Relaxed structures: Pnma YCuS2(001) on Pnma SnSe(100)

1 cell of YCuS2(001) on 3 of SnSe(100), with [010] along [010]; the film is strained by +4.6% and +3.2% in the plane and −3.2% along its normal. The learned potential PET-MAD placed the film on the substrate, for up to three pairs of terminations. DFT then relaxed up to 6 Å on each side of the interface, with the rest of the substrate held and the rest of the film rigid, and the same atoms of each slab alone.

The interface (12 Cu, 24 S, 24 Se, 24 Sn and 12 Y atoms), relaxed in r2SCAN+rVV10:
96
Lattice="4.1122 0 0 0 13.8242 0 0 0 56" pbc="T T F"
Sn 3.068 4.126 7.145
Sn 3.068 8.734 7.145
Sn 3.068 13.342 7.145
Se 1.012 2.27 7.45
Se 1.012 6.878 7.45
Se 1.012 11.486 7.45
Se 3.067 4.575 9.847
Se 3.067 9.184 9.847
Se 3.067 13.792 9.847
Sn 1.01 1.81 10.149
Sn 1.01 6.418 10.149
Sn 1.01 11.026 10.149
Sn 3.084 2.869 12.909
Sn 3.084 7.477 12.909
Sn 3.084 12.085 12.909
Se 1.028 0.089 13.244
Se 1.028 4.697 13.244
Se 1.028 9.305 13.244
Se 3.084 2.393 15.633
Se 3.084 7.001 15.633
Se 3.084 11.609 15.633
Sn 1.028 0.565 15.969
Sn 1.028 5.173 15.969
Sn 1.028 9.781 15.969
Sn 3.084 4.043 18.652
Sn 3.084 8.651 18.652
Sn 3.084 13.259 18.652
Se 1.028 2.216 18.987
Se 1.028 6.824 18.987
Se 1.028 11.432 18.987
Se 3.084 4.519 21.377
Se 3.084 9.128 21.377
Se 3.084 13.736 21.377
Sn 1.028 1.739 21.712
Sn 1.028 6.347 21.712
Sn 1.028 10.955 21.712
Sn 3.098 2.8 24.397
Sn 3.099 7.459 24.429
Sn 3.101 11.898 24.433
Se 1.044 9.274 24.745
Se 1.045 13.786 24.712
Se 1.042 4.626 24.775
Se 3.102 2.286 27.099
Se 3.106 11.569 27.123
Se 3.098 6.949 27.155
Sn 1.045 0.48 27.319
Sn 1.042 5.13 27.448
Sn 1.051 9.754 27.549
Cu 1.066 13.371 29.735
S 1.097 11.179 30.29
S 3.109 0.578 30.45
Y 3.148 11.937 31.752
Y 1.019 1.625 31.974
Cu 3.141 7.506 33.072
S 3.062 2.843 33.277
S 1.084 6.492 33.389
S 1.169 13.236 33.364
S 3.144 9.742 33.468
Cu 2.694 0.858 34.333
Y 3.14 5.112 34.887
Y 1.087 8.852 34.971
Cu 0.607 13.079 35.519
S 1.085 4.207 36.374
S 3.142 7.47 36.414
S 3.143 0.559 36.497
S 1.085 11.119 36.537
Cu 1.084 6.354 37.203
Y 1.09 1.921 37.92
Y 3.14 12.033 38.01
Cu 3.143 7.6 38.72
S 3.145 2.833 39.392
S 1.086 13.396 39.431
S 1.086 6.483 39.509
S 3.144 9.744 39.545
Cu 3.141 0.684 40.219
Y 3.14 5.123 40.929
Y 1.088 8.834 41.02
Cu 1.083 13.264 41.735
S 1.085 4.207 42.401
S 3.142 7.47 42.441
S 3.143 0.559 42.524
S 1.085 11.119 42.564
Cu 1.083 6.362 43.195
Y 1.088 1.939 43.936
Y 3.14 12.028 44.05
Cu 3.134 7.622 44.747
S 3.144 2.835 45.438
S 1.086 6.427 45.496
S 1.086 13.403 45.519
S 3.141 9.77 45.652
Cu 3.14 0.623 45.861
Y 1.084 8.591 46.929
Y 3.138 4.999 47.14
S 3.141 7.531 48.536
S 1.082 4.264 48.573
Cu 1.084 6.445 48.905

The strained slab of Pnma YCuS2(001) alone (12 Cu, 24 S and 12 Y atoms), relaxed in r2SCAN+rVV10:
48
Lattice="4.1122 0 0 0 13.8242 0 0 0 32" pbc="T T F"
Cu 1.07 13.326 6.531
S 1.099 11.125 6.826
S 3.123 0.562 6.907
Y 3.145 11.842 8.274
Y 1.028 1.602 8.53
Cu 3.152 7.475 9.644
S 3.076 2.812 9.822
S 1.188 13.218 9.91
S 1.095 6.462 9.956
S 3.154 9.708 10.037
Cu 2.733 0.815 10.874
Y 3.153 5.084 11.445
Y 1.098 8.824 11.535
Cu 0.58 13.029 12.046
S 1.099 4.18 12.93
S 3.156 7.443 12.97
S 3.156 0.532 13.053
S 1.098 11.093 13.093
Cu 1.097 6.328 13.759
Y 1.103 1.894 14.476
Y 3.154 12.007 14.565
Cu 3.156 7.573 15.275
S 3.158 2.806 15.948
S 1.099 13.37 15.986
S 1.1 6.457 16.065
S 3.158 9.717 16.101
Cu 3.154 0.658 16.775
Y 3.154 5.096 17.485
Y 1.101 8.807 17.576
Cu 1.096 13.237 18.291
S 1.099 4.18 18.957
S 3.156 7.443 18.997
S 3.156 0.532 19.08
S 1.098 11.093 19.12
Cu 1.096 6.335 19.751
Y 1.101 1.912 20.491
Y 3.154 12.002 20.606
Cu 3.147 7.595 21.303
S 3.157 2.808 21.994
S 1.1 6.4 22.052
S 1.099 13.377 22.075
S 3.155 9.743 22.208
Cu 3.154 0.596 22.417
Y 1.098 8.564 23.485
Y 3.152 4.972 23.696
S 1.096 4.237 25.129
S 3.154 7.504 25.092
Cu 1.097 6.418 25.46
